Relaxed crystal structures

Pd5SnSe2 (I4/mmm), relaxed in r2SCAN+rVV10:
{"group": "I4/mmm", "cell": {"a": 3.973, "c": 18.245}, "sites": [["Pd", "2a", 0, 0, 0], ["Pd", "8g", 0, 0.5, 0.1091], ["Sn", "2b", 0, 0, 0.5], ["Se", "4e", 0, 0, 0.1923]]}

YPd5Sn (P4/mmm), relaxed in r2SCAN+rVV10:
{"group": "P4/mmm", "cell": {"a": 4.085, "c": 7.437}, "sites": [["Y", "1a", 0, 0, 0], ["Pd", "1c", 0.5, 0.5, 0], ["Pd", "4i", 0, 0.5, 0.2749], ["Sn", "1d", 0.5, 0.5, 0.5]]}

YPd5Sn (Pnma), relaxed in r2SCAN+rVV10:
{"group": "Pnma", "cell": {"a": 8.571, "b": 5.366, "c": 10.707}, "sites": [["Y", "4c", 0.2479, 0.25, 0.5509], ["Pd", "8d", 0.0553, 0.5078, 0.2997], ["Sn", "4c", 0.1575, 0.25, 0.849], ["Pd", "4c", 0.3078, 0.25, 0.2672], ["Pd", "4c", 0.059, 0.25, 0.0768], ["Pd", "4c", 0.3977, 0.25, 0.02]]}

BaPd3Sn (Imma), relaxed in r2SCAN+rVV10:
{"group": "Imma", "cell": {"a": 5.706, "b": 9.413, "c": 8.785}, "sites": [["Ba", "4e", 0, 0.25, 0.4524], ["Pd", "4e", 0, 0.25, 0.8575], ["Pd", "8g", 0.25, 0.5257, 0.25], ["Sn", "4a", 0, 0, 0]]}

Pd2SnSb (P-6m2), relaxed in r2SCAN+rVV10:
{"group": "P-6m2", "cell": {"a": 4.047, "c": 5.65}, "sites": [["Pd", "2g", 0, 0, 0.25], ["Sn", "1c", "1/3", "2/3", 0], ["Sb", "1f", "2/3", "1/3", 0.5]]}

Li2Pd3Sn2 (R3m), relaxed in r2SCAN+rVV10:
{"group": "R3m", "cell": {"a": 4.394, "c": 21.218}, "sites": [["Li", "3a", 0, 0, 0], ["Li", "3a", 0, 0, 0.4847], ["Pd", "3a", 0, 0, 0.1244], ["Pd", "3a", 0, 0, 0.6144], ["Pd", "3a", 0, 0, 0.8701], ["Sn", "3a", 0, 0, 0.2502], ["Sn", "3a", 0, 0, 0.7412]]}

ScPd2Sn2 (Pmmn), relaxed in r2SCAN+rVV10:
{"group": "Pmmn", "origin": 2, "cell": {"a": 4.582, "b": 4.665, "c": 9.366}, "sites": [["Sc", "2a", 0.25, 0.25, 0.1738], ["Pd", "2b", 0.25, 0.75, 0.3309], ["Pd", "2b", 0.25, 0.75, 0.9919], ["Sn", "2a", 0.25, 0.25, 0.5022], ["Sn", "2a", 0.25, 0.25, 0.8332]]}

ScPd5Sn (P4/mmm), relaxed in r2SCAN+rVV10:
{"group": "P4/mmm", "cell": {"a": 4.001, "c": 7.383}, "sites": [["Sc", "1a", 0, 0, 0], ["Pd", "1c", 0.5, 0.5, 0], ["Pd", "4i", 0, 0.5, 0.2644], ["Sn", "1d", 0.5, 0.5, 0.5]]}

BaPd3Sn (I4mm), relaxed in r2SCAN+rVV10:
{"group": "I4mm", "cell": {"a": 4.436, "c": 11.305}, "sites": [["Ba", "2a", 0, 0, 0], ["Pd", "4b", 0, 0.5, 0.2708], ["Pd", "2a", 0, 0, 0.4186], ["Sn", "2a", 0, 0, 0.6487]]}
